Relaxed surfaces of SrLa4Pt4 (Pnma)

Miller indices refer to the conventional cell with roughly a = 8.0 Å, b = 15.5 Å, c = 8.1 Å. A slab's termination, or an adsorbate's site, needn't be the most stable one. Unless it was free, the lattice is the bulk crystal's, which may come from another functional.

A (121) slab (48 La, 48 Pt and 12 Sr atoms), relaxed in r2SCAN with the first 50 atoms held:
108
Lattice="11.3004 0 0 -0.09 18.7537 0 0 0 30.7206" pbc="T T F"
Pt 7.52 14.083 12.248
Sr 3.785 8.679 12.329
Sr 9.373 8.717 12.279
Pt 4.592 17.678 12.829
La 2.721 1.373 12.859
La 6.631 1.646 12.957
La 6.509 10.976 13.019
La 4.611 14.586 13.192
La 4.579 5.163 13.254
La 8.489 5.435 13.352
Pt 6.529 7.884 13.382
Sr 1.748 16.846 13.932
Sr 7.335 16.883 13.882
Pt 3.6 11.48 13.964
La 0.959 9.707 14.24
La 10.251 0.25 14.348
Pt 9.757 11.177 14.365
Pt 9.295 2.936 14.593
Pt 2.426 6.959 14.608
Pt 10.889 6.96 14.606
La 0.904 3.982 14.818
La 0.936 13.405 14.756
Pt 4.152 2.633 14.994
La 8.326 13.575 14.992
Pt 10.263 15.984 15.074
Pt 6.553 6.175 15.646
Pt 1.454 0.772 15.727
La 8.489 8.584 15.729
La 4.611 18.176 15.903
La 4.579 8.753 15.964
Pt 7.61 0.469 16.128
Pt 3.089 15.199 16.113
Pt 5.926 15.198 16.114
La 6.654 3.155 16.373
Pt 7.059 10.981 16.356
La 4.556 12.451 16.48
Sr 3.767 5.312 16.788
Sr 9.481 5.275 16.838
Pt 1.915 10.678 16.757
Pt 10.287 14.274 17.339
La 8.326 16.723 17.368
La 0.904 7.572 17.528
La 0.936 16.995 17.467
La 10.306 11.182 17.701
La 10.274 1.758 17.763
La 2.884 2.031 17.861
Pt 0.923 4.48 17.891
Sr 7.443 13.441 18.441
Sr 1.73 13.479 18.391
Pt 9.295 8.075 18.473
Sr 9.384 11.989 7.588
La 3.051 9.065 8.89
Pt 0.767 11.365 9.026
La 0.909 14.172 9.005
La 10.287 8.663 9.066
Sr 7.472 1.924 9.267
Pt 9.164 14.273 9.602
La 6.355 13.123 9.779
La 4.059 3.588 9.897
Pt 8.049 10.265 9.922
Pt 5.314 10.356 10.191
Pt 3.951 14.815 10.306
Pt 3.72 6.471 10.353
La 6.589 7.23 10.376
La 2.64 17.473 10.364
Pt 4.829 0.803 10.518
La 6.339 17.004 10.493
Pt 9.349 6.05 10.626
Pt 0.964 9.448 11.063
Pt 6.65 4.192 11.249
La 2.878 12.002 11.181
La 10.074 12.148 11.356
Pt 8.705 0.048 11.545
La 10.496 2.772 11.536
La 0.873 6.527 11.673
Pt 0.239 18.732 11.687
Pt 1.373 14.51 11.838
La 10.125 16.036 11.78
Pt 1.941 3.914 11.984
Pt 3.574 18.244 18.737
La 6.69 6.122 18.941
Pt 4.142 7.648 18.883
Pt 5.277 3.426 19.033
La 4.642 15.631 19.048
La 6.409 0.633 19.184
Pt 8.201 3.356 19.176
La 6.741 10.01 19.364
La 2.637 10.157 19.54
Pt 10.166 17.966 19.472
Pt 4.551 12.71 19.658
Pt 7.466 16.108 20.095
Pt 0.776 2.601 20.202
La 10.476 5.154 20.227
La 10.226 14.928 20.344
La 2.875 4.686 20.357
Pt 1.564 7.343 20.415
Pt 1.795 15.687 20.368
Pt 0.201 11.803 20.53
Pt 8.766 11.893 20.799
La 1.456 18.57 20.823
La 10.461 9.035 20.941
Pt 7.652 7.885 21.118
Sr 9.433 1.48 21.454
La 4.606 7.987 21.716
Pt 4.749 10.793 21.695
La 6.528 13.495 21.655
La 2.464 13.093 21.831
Sr 7.432 10.169 23.133

A (121) slab (80 La, 80 Pt and 20 Sr atoms), relaxed in r2SCAN with the first 50 atoms held:
180
Lattice="11.3004 0 0 -0.09 18.7537 0 0 0 39.7389" pbc="T T F"
Sr 3.767 5.312 16.788
Sr 9.481 5.275 16.838
Pt 1.915 10.678 16.757
Pt 10.287 14.274 17.339
La 8.326 16.723 17.368
La 0.904 7.572 17.528
La 0.936 16.995 17.467
La 10.306 11.182 17.701
La 10.274 1.758 17.763
La 2.884 2.031 17.861
Pt 0.923 4.48 17.891
Sr 7.443 13.441 18.441
Sr 1.73 13.479 18.391
Pt 9.295 8.075 18.473
La 6.654 6.303 18.75
Pt 4.152 7.772 18.874
La 4.556 15.599 18.857
Pt 5.284 3.555 19.116
Pt 8.122 3.554 19.117
Pt 3.6 18.285 19.102
La 6.599 0.578 19.327
La 6.631 10.001 19.265
La 2.721 10.17 19.501
Pt 9.757 17.982 19.503
Pt 4.658 12.579 19.583
Pt 0.947 2.77 20.156
La 2.884 5.179 20.238
Pt 7.059 16.121 20.236
La 10.306 14.772 20.412
La 10.274 5.348 20.474
Pt 0.321 11.794 20.623
Pt 8.784 11.795 20.622
Pt 1.915 15.818 20.637
Pt 1.454 7.577 20.865
La 0.959 18.504 20.882
La 10.251 9.046 20.989
Sr 3.875 1.87 21.348
Sr 9.463 1.908 21.298
Pt 7.61 7.274 21.266
Pt 4.682 10.869 21.848
La 2.721 13.318 21.878
La 6.599 4.168 22.038
La 6.631 13.591 21.976
La 4.701 7.777 22.211
La 4.579 17.108 22.272
Pt 6.619 1.075 22.4
La 8.489 17.38 22.37
Sr 7.425 10.075 22.901
Pt 3.69 4.671 22.982
Sr 1.838 10.037 22.95
Sr 9.311 11.996 7.618
La 2.95 9.03 9.006
La 0.908 14.134 9.019
La 10.177 8.677 9.144
Pt 0.676 11.354 9.091
Sr 7.481 1.904 9.208
Pt 9.005 14.275 9.599
La 6.202 13.09 9.752
La 4.037 3.591 9.879
Pt 7.95 10.278 9.985
La 2.632 17.552 10.214
Pt 5.217 10.335 10.26
Pt 4.839 0.803 10.434
La 6.511 7.282 10.416
Pt 3.792 14.83 10.401
Pt 3.652 6.454 10.471
La 6.315 16.93 10.501
Pt 9.296 6.118 10.607
Pt 0.883 9.461 11.142
Pt 6.585 4.199 11.207
La 2.816 11.994 11.277
La 9.967 12.181 11.379
Pt 8.728 0.038 11.5
La 10.572 2.732 11.523
La 0.796 6.54 11.713
La 10.056 16.06 11.687
Pt 0.282 18.724 11.661
Pt 1.203 14.411 11.856
Pt 1.975 3.933 12.011
Pt 7.373 14.104 12.16
Sr 9.251 8.749 12.402
Sr 3.745 8.671 12.477
Pt 4.604 17.677 12.739
La 2.794 1.349 12.807
La 6.699 1.632 12.844
La 6.412 10.961 13.07
La 4.55 5.15 13.27
La 8.453 5.377 13.281
La 4.601 14.639 13.29
Pt 6.486 7.832 13.456
Sr 1.725 16.837 13.796
Sr 7.381 16.928 13.919
Pt 3.492 11.463 14.057
La 0.88 9.697 14.244
La 10.279 0.224 14.352
Pt 9.361 2.918 14.459
Pt 9.658 11.165 14.455
Pt 10.854 6.953 14.582
Pt 2.334 6.98 14.694
La 0.839 13.426 14.738
La 0.901 3.974 14.868
La 8.303 13.62 14.938
Pt 10.246 15.964 14.978
Pt 4.087 2.604 15.071
Pt 1.484 0.734 15.739
Pt 6.56 6.143 15.682
La 8.454 8.56 15.777
La 4.604 18.196 15.875
La 4.518 8.776 16.034
Pt 3.06 15.231 16.099
Pt 5.938 15.219 16.133
Pt 7.629 0.469 16.166
La 6.653 3.137 16.35
Pt 7.036 10.995 16.361
La 4.533 12.49 16.5
La 1.073 2.859 23.239
Pt 9.869 4.355 23.378
La 10.252 12.213 23.388
Pt 2.545 0.118 23.64
Pt 10.967 0.13 23.606
Pt 9.277 14.88 23.573
La 1.087 6.574 23.705
La 0.912 15.907 23.864
La 8.452 6.79 23.962
Pt 4.121 14.615 24
Pt 10.345 9.207 24.057
Pt 1.518 12.746 24.668
La 8.602 1.729 24.801
Pt 6.57 18.139 24.761
La 4.704 11.375 24.871
La 4.766 1.923 25.001
Pt 3.271 8.369 25.045
Pt 6.051 8.397 25.157
Pt 7.248 4.184 25.284
Pt 7.544 12.431 25.28
La 6.626 15.125 25.387
La 4.725 5.652 25.495
Pt 2.113 3.887 25.682
Sr 9.434 17.176 25.82
Sr 3.791 17.266 25.943
Pt 10.42 7.517 26.283
La 1.004 0.711 26.449
La 8.453 9.972 26.458
La 1.055 10.199 26.469
La 10.493 4.389 26.669
La 10.206 13.717 26.894
La 2.812 14 26.932
Pt 0.912 16.426 27
Sr 7.655 6.601 27.337
Sr 1.86 6.678 27.262
Pt 9.532 1.245 27.579
Pt 3.631 11.417 27.728
Pt 4.402 0.938 27.883
La 4.809 8.81 28.026
Pt 5.234 15.379 28.078
La 6.759 18.044 28.051
La 6.334 12.617 28.216
Pt 8.178 15.311 28.239
La 6.938 3.169 28.36
La 2.789 3.355 28.462
Pt 10.321 11.151 28.532
Pt 4.722 5.888 28.597
Pt 7.609 9.231 29.132
La 10.5 17.173 29.238
Pt 1.813 0.519 29.338
La 10.394 8.067 29.323
Pt 1.953 8.896 29.268
Pt 0.766 14.546 29.305
Pt 0.388 5.015 29.479
La 2.883 16.551 29.525
Pt 8.956 5.071 29.754
La 1.568 11.758 29.86
La 10.703 2.259 29.987
Pt 7.901 1.074 30.14
Sr 9.425 13.445 30.531
Pt 4.929 3.996 30.648
La 6.728 6.672 30.595
La 4.697 1.215 30.72
La 2.655 6.319 30.733
Sr 7.595 3.353 32.121

A (001) slab (32 La, 32 Pt and 8 Sr atoms), relaxed in r2SCAN with the first 28 atoms held:
72
Lattice="7.9587 0 0 0 14.9671 0 0 0 30.4559" pbc="T T F"
Pt 5.549 11.225 12.132
Pt 0.413 3.742 12.297
Pt 5.535 0.522 12.866
Pt 5.535 6.962 12.866
Sr 2.565 11.225 13.178
Sr 5.394 3.742 13.267
Pt 2.423 8.005 13.579
Pt 2.423 14.445 13.579
Pt 7.546 11.225 14.147
Pt 2.41 3.742 14.313
La 5.198 9.253 14.546
La 5.198 13.198 14.546
La 7.904 1.493 14.614
La 7.904 5.991 14.614
La 3.925 1.493 15.842
La 3.925 5.991 15.842
La 1.219 9.253 15.909
La 1.219 13.198 15.909
Pt 6.389 3.742 16.143
Pt 3.567 11.225 16.308
Pt 6.403 8.005 16.877
Pt 6.403 14.445 16.877
Sr 1.415 3.742 17.189
Sr 6.544 11.225 17.278
Pt 1.556 0.522 17.59
Pt 1.556 6.962 17.59
Pt 4.392 3.742 18.159
Pt 1.569 11.225 18.324
Sr 4.861 11.225 7.886
La 4.439 1.321 8.133
La 4.439 6.163 8.133
La 0.756 9.16 8.192
La 0.756 13.29 8.192
Pt 6.308 3.742 8.42
Sr 1.426 3.742 8.465
Pt 6.099 8.364 9.14
Pt 6.099 14.087 9.14
Pt 1.883 0.548 9.48
Pt 1.883 6.936 9.48
Pt 2.189 11.225 9.799
Pt 7.278 11.225 9.751
Pt 4.274 3.742 10.189
La 7.008 1.714 10.518
La 7.008 5.77 10.518
La 3.912 9.008 10.754
La 3.912 13.443 10.754
La 2.738 1.834 11.859
La 2.738 5.65 11.859
La 7.827 9.104 11.853
La 7.827 13.346 11.853
La 6.717 1.834 18.596
La 6.717 5.65 18.596
La 3.848 9.104 18.603
La 3.848 13.346 18.603
La 7.891 9.008 19.702
La 7.891 13.443 19.702
La 3.029 1.714 19.938
La 3.029 5.77 19.938
Pt 0.295 3.742 20.267
Pt 3.299 11.225 20.705
Pt 6.168 11.225 20.657
Pt 5.862 0.548 20.976
Pt 5.862 6.936 20.976
Pt 2.119 8.364 21.316
Pt 2.119 14.087 21.316
Pt 2.329 3.742 22.036
Sr 5.405 3.742 21.991
La 0.46 1.321 22.323
La 0.46 6.163 22.323
La 4.735 9.16 22.264
La 4.735 13.29 22.264
Sr 0.882 11.225 22.57

A (010) slab (16 La, 16 Pt and 4 Sr atoms), relaxed in r2SCAN with the first 14 atoms held:
36
Lattice="7.9587 0 0 0 8.0223 0 0 0 28.6347" pbc="T T F"
La 6.74 5.335 11.359
La 2.76 6.698 11.359
Sr 5.394 0.044 13.331
Pt 2.41 1.09 13.331
Pt 6.389 2.921 13.331
Sr 1.415 3.967 13.331
Pt 4.392 4.936 13.331
Pt 0.413 7.097 13.331
La 6.74 5.335 15.304
La 2.76 6.698 15.304
La 7.904 1.391 15.58
La 3.925 2.62 15.58
Pt 1.556 4.368 16.551
Pt 5.535 7.666 16.551
La 4.835 1.159 7.816
La 0.856 2.852 7.816
La 4.335 5.26 8.313
La 0.356 6.774 8.313
Pt 2.2 0.761 9.206
Pt 6.179 3.25 9.206
Pt 1.689 4.578 9.846
Pt 5.668 7.455 9.846
La 7.831 1.415 11.092
La 3.851 2.597 11.092
Pt 2.477 0.411 17.511
Pt 6.457 3.6 17.511
La 4.115 5.406 18.663
La 0.136 6.627 18.663
La 5.174 1.399 18.951
La 1.195 2.612 18.951
Pt 1.663 5.104 20.502
Pt 5.642 6.929 20.502
Pt 7.59 0.863 20.596
Pt 3.611 3.148 20.596
Sr 6.606 4.079 21.351
Sr 2.627 7.954 21.351

A (011) slab (32 La, 32 Pt and 8 Sr atoms), relaxed in r2SCAN:
72
Lattice="7.9587 0 0 0 16.9815 0 0 0 28.7393" pbc="T T F"
Sr 1.868 1.957 7.83
Sr 2.111 10.448 7.83
Pt 1.259 5.006 8.172
Pt 2.72 13.497 8.172
Pt 6.763 0.804 8.342
La 3.769 6.863 8.296
Pt 5.175 9.294 8.342
La 0.21 15.354 8.296
La 6.732 3.718 9.242
La 7.805 7.385 9.181
La 5.206 12.209 9.242
La 4.133 15.876 9.181
Pt 4.405 1.805 9.866
Pt 7.533 10.296 9.866
La 2.608 4.326 10.569
Pt 5.482 5.996 10.634
La 1.371 12.816 10.569
Pt 6.456 14.487 10.634
Pt 2.339 7.15 11.004
Pt 1.641 15.64 11.004
La 6.949 0.422 11.164
La 4.989 8.913 11.164
Pt 0.331 2.972 11.857
Pt 3.649 11.462 11.857
La 2.726 0.989 12.224
La 1.253 9.479 12.224
Sr 5.36 3.345 12.604
Sr 6.578 11.836 12.604
La 7.826 6.041 12.868
La 4.112 14.532 12.868
Pt 2.396 3.788 13.599
Pt 1.584 12.278 13.599
La 3.885 6.517 13.833
La 0.094 15.008 13.833
Pt 5.493 0.324 13.866
Pt 6.445 8.814 13.866
La 7.864 1.973 14.906
Pt 1.514 8.167 14.873
La 4.074 10.464 14.906
Pt 2.465 16.658 14.873
Pt 6.375 4.703 15.14
Pt 5.563 13.194 15.14
La 3.847 2.449 15.871
La 0.133 10.94 15.871
Sr 1.381 5.146 16.135
Sr 2.598 13.637 16.135
La 6.705 7.502 16.515
La 5.233 15.993 16.515
Pt 4.31 5.519 16.883
Pt 7.628 14.01 16.883
La 2.97 8.068 17.576
La 1.009 16.559 17.576
Pt 6.318 1.341 17.736
Pt 5.62 9.832 17.736
Pt 1.502 2.494 18.105
Pt 2.477 10.985 18.105
La 6.587 4.165 18.171
La 5.351 12.656 18.171
Pt 0.426 6.685 18.873
Pt 3.554 15.176 18.873
La 2.752 4.773 19.498
La 1.227 13.263 19.498
La 3.826 1.106 19.558
La 0.153 9.596 19.558
La 7.748 1.628 20.443
Pt 2.784 7.687 20.397
La 4.19 10.119 20.443
Pt 1.195 16.178 20.397
Pt 5.239 3.485 20.568
Pt 6.699 11.976 20.568
Sr 5.848 6.534 20.909
Sr 6.09 15.024 20.909

A (132) slab (64 La, 64 Pt and 16 Sr atoms), relaxed in r2SCAN with the first 66 atoms held:
144
Lattice="17.8247 0 0 3.4965 18.4251 0 0 0 27.2902" pbc="T T F"
Pt 13.319 4.207 11.553
Pt 4.989 17.368 11.576
Pt 8.942 4.116 11.68
La 3.376 6.549 11.673
La 15.385 6.838 11.745
Pt 2.92 9.374 11.667
La 0.435 1.591 11.816
La 17.036 16.022 11.785
Pt 11.18 0.018 11.867
La 8.278 1.095 12.032
Sr 5.807 3.878 12.012
Pt 18.496 13.111 11.983
La 9.929 10.279 12.072
Pt 5.197 13.03 12.096
La 7.114 15.457 12.098
La 14.093 1.256 12.282
Pt 16.01 3.682 12.285
La 11.278 6.433 12.309
La 12.929 15.617 12.349
Pt 2.712 3.601 12.398
Sr 15.4 12.835 12.368
Pt 10.027 16.695 12.513
La 4.171 0.69 12.595
La 5.822 9.874 12.635
La 2.947 15.122 12.564
Pt 18.287 7.338 12.714
La 17.831 10.163 12.707
Pt 12.265 12.596 12.701
Pt 7.888 12.505 12.827
Pt 19.714 17.77 12.805
La 13.665 9.828 13.174
Sr 11.126 2.879 13.403
Pt 8.6 7.958 13.639
Pt 5.5 6.665 13.651
Sr 2.974 11.744 13.888
La 18.26 4.795 14.117
Pt 6.212 2.118 14.463
Pt 15.707 15.279 14.486
Pt 1.835 2.027 14.59
La 14.093 4.46 14.583
Pt 13.638 7.285 14.577
La 8.278 4.749 14.655
La 9.929 13.933 14.695
La 14.65 17.927 14.726
Pt 7.569 16.354 14.777
Sr 16.524 1.789 14.922
Pt 11.388 11.022 14.893
La 4.667 17.431 14.941
La 2.822 8.19 14.981
Pt 15.915 10.941 15.005
La 17.831 13.368 15.008
Pt 8.903 1.593 15.195
La 4.171 4.344 15.219
La 10.483 17.592 15.192
Pt 13.429 1.512 15.307
Sr 8.293 10.746 15.278
La 5.822 13.528 15.259
Pt 2.92 14.606 15.423
La 16.54 7.785 15.545
La 13.665 13.033 15.474
La 18.385 17.026 15.505
Pt 11.18 5.249 15.623
La 10.724 8.074 15.617
Pt 5.158 10.507 15.61
Pt 18.605 10.416 15.737
Pt 12.607 15.681 15.714
Sr 17.372 16.14 7.798
Pt 4.686 11.619 8.112
La 14.698 8.968 8.541
Sr 4.429 14.767 8.47
La 7.598 3.939 8.707
La 10.157 8.458 8.728
Sr 12.882 5.825 8.818
Pt 2.749 6.488 8.926
Pt 15.931 6.502 8.989
La 4.915 8.807 8.957
Pt 0.442 1.773 9.09
Pt 8.468 1.207 9.228
La 14.156 17.58 9.245
La 6.385 18.106 9.196
La 15.328 2.816 9.283
Pt 7.58 15.443 9.263
La 3.44 3.415 9.351
Pt 9.951 11.24 9.421
La 17.212 12.654 9.381
Pt 13.66 0.4 9.54
Pt 9.907 5.63 9.518
Pt 5.412 5.679 9.473
Pt 12.524 15.26 9.546
La 10.14 17.196 9.542
La 7.013 12.233 9.637
La 18.496 8.37 9.653
Pt 19.366 14.828 9.739
Pt 15.225 14.678 9.812
La 20.001 17.674 9.829
Pt 5.376 1.395 9.928
La 11.107 2.751 9.928
La 12.913 11.991 9.898
Sr 18.192 4.855 10.207
Pt 7.557 9.453 10.155
La 3.049 11.949 10.349
Pt 12.42 8.748 10.545
Pt 15.676 10.269 10.669
Sr 10.04 13.886 10.802
La 7.591 6.811 11.166
La 6.509 7.813 16.124
Sr 4.06 0.737 16.488
Pt 16.249 4.354 16.621
Pt 1.68 5.875 16.745
La 11.051 2.674 16.941
Pt 6.543 5.17 17.135
Sr 13.733 9.768 17.083
La 1.187 2.632 17.392
La 2.993 11.872 17.362
Pt 8.724 13.229 17.362
La 15.421 15.374 17.461
Pt 20.196 18.37 17.478
La 13.429 6.253 17.638
Pt 16.055 18.221 17.552
La 7.087 2.391 17.653
La 7.456 15.852 17.749
Pt 5.073 17.788 17.744
Pt 8.688 8.944 17.818
Pt 4.193 8.993 17.772
Pt 18.265 14.224 17.751
La 14.713 1.97 17.909
Pt 4.149 3.384 17.869
La 10.66 11.208 17.939
La 16.596 11.807 18.007
La 3.44 15.468 18.046
Pt 10.016 17.606 18.027
Pt 5.632 13.416 18.062
La 11.211 14.942 18.094
Pt 13.658 12.851 18.2
La 9.185 5.816 18.333
Pt 15.994 8.121 18.301
Pt 11.351 8.135 18.364
Sr 19.043 8.799 18.472
La 3.943 6.166 18.563
La 6.502 10.685 18.584
La 17.226 5.655 18.749
Sr 13.167 18.282 18.82
Pt 9.413 3.005 19.178
Sr 18.05 16.909 19.492

A (031) slab (48 La, 48 Pt and 12 Sr atoms), relaxed in r2SCAN with the first 40 atoms held:
108
Lattice="7.9587 0 0 0 28.3414 0 0 0 28.5819" pbc="T T F"
La 7.904 4.345 12.057
La 4.034 18.516 12.057
La 0.055 10.371 12.289
La 3.925 24.542 12.289
Pt 0.413 1.19 12.743
La 3.925 5.389 12.706
Pt 3.567 15.361 12.743
La 0.055 19.559 12.706
Pt 1.556 7.386 12.804
Pt 2.423 21.556 12.804
Sr 5.394 2.014 13.255
Sr 6.544 16.184 13.255
La 5.198 12.823 13.488
La 6.74 26.994 13.488
Pt 2.41 2.902 13.808
Pt 1.569 17.073 13.808
Pt 2.423 11.343 14.036
Pt 1.556 25.514 14.036
La 1.219 13.981 14.207
La 2.76 28.151 14.207
La 6.74 7.548 14.374
La 5.198 21.719 14.374
Pt 5.535 10.186 14.546
Pt 6.403 24.357 14.546
Pt 6.389 4.456 14.774
Pt 5.549 18.627 14.774
La 2.76 8.706 15.094
La 1.219 22.876 15.094
Sr 1.415 5.345 15.327
Sr 2.565 19.515 15.327
Pt 4.392 6.168 15.839
Pt 6.403 14.143 15.778
Pt 7.546 20.338 15.839
Pt 5.535 28.314 15.778
La 7.904 1.97 15.876
La 4.034 16.14 15.876
La 7.904 11.158 16.293
La 4.034 25.328 16.293
La 3.925 3.013 16.525
La 0.055 17.184 16.525
La 3.608 11.463 8.146
La 0.372 25.634 8.146
Sr 6.592 9.249 8.612
Sr 5.346 23.42 8.612
Pt 2.516 14.159 8.67
Pt 1.463 28.329 8.67
Pt 3.626 8.5 8.767
Pt 0.353 22.671 8.767
La 7.913 12.673 8.906
La 4.025 26.843 8.906
La 4.92 5.89 9.155
La 7.018 20.06 9.155
Pt 1.479 10.251 9.656
Pt 2.5 24.422 9.656
La 1.259 7.18 10.003
La 2.72 21.351 10.003
La 6.878 0.882 10.122
La 5.06 15.053 10.122
Pt 2.491 4.664 10.274
Pt 1.489 18.835 10.274
Pt 5.52 11.791 10.374
Pt 6.418 25.961 10.374
La 2.791 1.83 10.688
Pt 5.369 3.434 10.652
La 1.188 16.001 10.688
Pt 6.569 17.604 10.652
Sr 2.606 12.677 11.264
Sr 1.373 26.848 11.264
Pt 6.372 7.123 11.36
Pt 5.566 21.293 11.36
La 4.166 9.253 11.539
La 7.772 23.424 11.539
Pt 7.493 13.599 11.602
Pt 4.445 27.77 11.602
Pt 0.465 7.93 16.98
La 3.793 12.276 17.043
Pt 3.514 22.1 16.98
La 0.186 26.447 17.043
Pt 2.392 0.236 17.222
Pt 1.587 14.406 17.222
Sr 5.352 8.852 17.318
Sr 6.586 23.022 17.318
Pt 1.389 3.925 17.93
La 6.771 5.528 17.894
Pt 2.59 18.095 17.93
La 5.167 19.699 17.894
Pt 2.439 9.738 18.208
Pt 1.541 23.909 18.208
Pt 6.47 2.694 18.308
Pt 5.468 16.865 18.308
La 2.899 6.476 18.46
La 1.081 20.647 18.46
La 5.238 0.178 18.579
La 6.7 14.349 18.579
Pt 6.48 11.278 18.926
Pt 5.458 25.449 18.926
La 0.941 1.469 19.427
La 3.038 15.639 19.427
La 0.045 8.856 19.676
La 3.934 23.027 19.676
Pt 4.333 13.029 19.815
Pt 7.605 27.2 19.815
Pt 5.442 7.37 19.912
Pt 6.496 21.541 19.912
Sr 1.367 12.28 19.97
Sr 2.613 26.451 19.97
La 4.351 10.066 20.436
La 7.587 24.237 20.436

A (201) slab (48 La, 48 Pt and 12 Sr atoms), relaxed in r2SCAN with the first 40 atoms held:
108
Lattice="14.9671 0 0 0 17.9101 0 0 0 26.1305" pbc="T T F"
La 1.769 15.497 11.181
La 5.714 15.497 11.181
La 9.253 9.6 11.385
La 13.198 9.6 11.385
La 1.769 5.321 11.786
La 5.714 5.321 11.786
Pt 0.522 7.944 11.83
Pt 6.962 7.944 11.83
Sr 3.742 8.366 11.778
La 1.493 11.326 11.95
La 5.991 11.326 11.95
Pt 11.225 7.281 12.144
Pt 11.225 11.903 12.064
La 1.493 1.271 12.496
La 5.991 1.271 12.496
Sr 11.225 4.262 12.53
Pt 8.005 3.965 12.835
Pt 14.445 3.965 12.835
Pt 11.225 1.012 13.024
Pt 11.225 14.596 12.957
Pt 3.742 16.898 13.107
Pt 3.742 3.314 13.173
Pt 0.522 13.945 13.295
Pt 6.962 13.945 13.295
Sr 3.742 13.648 13.6
La 8.976 16.64 13.635
La 13.474 16.64 13.635
Pt 3.742 10.629 13.987
Pt 3.742 6.007 14.067
La 8.976 6.584 14.181
La 13.474 6.584 14.181
Pt 8.005 9.966 14.301
Pt 14.445 9.966 14.301
La 9.253 12.589 14.344
La 13.198 12.589 14.344
Sr 11.225 9.544 14.352
La 1.769 8.31 14.746
La 5.714 8.31 14.746
La 9.253 2.413 14.95
La 13.198 2.413 14.95
La 9.351 16.378 7.784
La 13.099 16.378 7.784
Sr 3.742 15.774 7.85
Sr 11.225 11.115 8.31
La 1.621 12.625 8.275
La 5.862 12.625 8.275
Pt 11.225 0.639 8.427
Pt 0.658 15.395 8.528
Pt 6.826 15.395 8.528
Pt 11.225 14.383 8.664
La 1.196 0.506 8.874
La 6.287 0.506 8.874
La 1.594 8.582 9.106
La 5.89 8.582 9.106
Sr 3.742 3.237 9.43
Pt 11.225 3.915 9.533
Pt 11.225 8.16 9.493
Pt 3.742 10.536 9.511
Pt 7.799 11.089 9.465
Pt 14.652 11.089 9.465
Pt 3.742 6.409 9.617
La 9.227 6.036 10.086
La 13.224 6.036 10.086
Pt 0.701 3.069 10.207
Pt 6.783 3.069 10.207
Pt 3.742 13.273 10.245
Pt 3.742 17.885 10.316
La 9.353 1.842 10.616
La 13.098 1.842 10.616
La 9.034 13.629 10.594
La 13.417 13.629 10.594
Pt 8.096 17.092 10.71
Pt 14.355 17.092 10.71
Sr 11.225 16.672 10.821
Sr 3.742 1.239 15.309
Pt 0.612 0.819 15.42
Pt 6.871 0.819 15.42
La 1.55 4.281 15.537
La 5.933 4.281 15.537
La 1.869 16.068 15.515
La 5.614 16.068 15.515
Pt 11.225 0.025 15.814
Pt 11.225 4.637 15.886
Pt 8.184 14.841 15.924
Pt 14.266 14.841 15.924
La 1.743 11.874 16.044
La 5.74 11.874 16.044
Pt 11.225 11.501 16.513
Pt 11.225 7.374 16.619
Pt 3.742 9.75 16.638
Pt 3.742 13.995 16.598
Pt 0.315 6.821 16.666
Pt 7.168 6.821 16.666
Sr 11.225 14.673 16.701
La 9.078 9.328 17.025
La 13.373 9.328 17.025
La 8.68 17.404 17.256
La 13.771 17.404 17.256
Pt 3.742 3.527 17.467
Pt 8.141 2.515 17.602
Pt 14.309 2.515 17.602
Pt 3.742 17.271 17.704
Sr 3.742 6.795 17.821
La 9.105 5.285 17.856
La 13.346 5.285 17.856
La 1.868 1.532 18.346
La 5.616 1.532 18.346
Sr 11.225 2.137 18.28

A (100) slab (32 La, 32 Pt and 8 Sr atoms), relaxed in r2SCAN with the first 30 atoms held:
72
Lattice="8.0223 0 0 0 14.9671 0 0 0 30.7512" pbc="T T F"
La 1.391 8.976 12.158
La 1.391 13.474 12.158
La 6.631 1.493 12.267
La 6.631 5.991 12.267
Pt 7.097 11.225 12.625
La 2.687 1.769 13.431
La 2.687 5.714 13.431
Sr 3.967 11.225 13.627
Pt 5.101 3.742 13.781
Pt 4.368 8.005 13.768
Pt 4.368 14.445 13.768
Pt 0.357 0.522 14.636
Pt 0.357 6.962 14.636
Pt 1.09 11.225 14.622
Sr 7.978 3.742 14.777
La 6.698 9.253 14.973
La 6.698 13.198 14.973
Pt 3.086 3.742 15.779
La 2.62 8.976 16.137
La 2.62 13.474 16.137
La 5.402 1.493 16.246
La 5.402 5.991 16.246
Pt 4.936 11.225 16.604
La 1.324 1.769 17.41
La 1.324 5.714 17.41
Sr 0.044 11.225 17.606
Pt 7.666 8.005 17.747
Pt 7.666 14.445 17.747
Pt 6.932 3.742 17.761
Pt 2.921 11.225 18.602
Pt 3.292 3.742 8.055
Sr 6.403 11.225 8.068
La 5.407 1.441 8.584
La 5.407 6.042 8.584
La 2.131 9.222 8.685
La 2.131 13.228 8.685
La 1.309 1.88 9.363
La 1.309 5.603 9.363
Pt 6.885 3.742 9.817
Pt 7.638 7.855 9.803
Pt 7.638 14.595 9.803
Pt 3.584 11.225 10.088
Pt 0.621 11.225 10.19
Pt 3.541 0.425 10.603
Pt 3.541 7.058 10.603
Sr 4.034 3.742 10.882
La 5.485 9.245 11.038
La 5.485 13.205 11.038
Pt 0.934 3.742 11.757
Pt 3.655 0.549 18.61
Pt 3.655 6.935 18.61
Sr 3.976 3.742 18.726
La 5.297 9.29 18.97
La 5.297 13.16 18.97
Pt 0.986 3.742 19.953
La 1.498 8.876 20.035
La 1.498 13.574 20.035
La 6.651 1.561 20.111
La 6.651 5.922 20.111
Pt 7.983 11.225 21.043
Pt 5.18 11.225 21.216
Pt 4.116 8.406 21.441
Pt 4.116 14.044 21.441
La 2.899 1.747 21.543
Pt 5.099 3.742 21.527
La 2.899 5.736 21.543
Pt 0.336 0.535 22.105
Pt 0.336 6.949 22.105
La 6.6 9.153 22.683
La 6.6 13.297 22.683
Sr 2.637 11.225 22.784
Sr 7.719 3.742 23.067
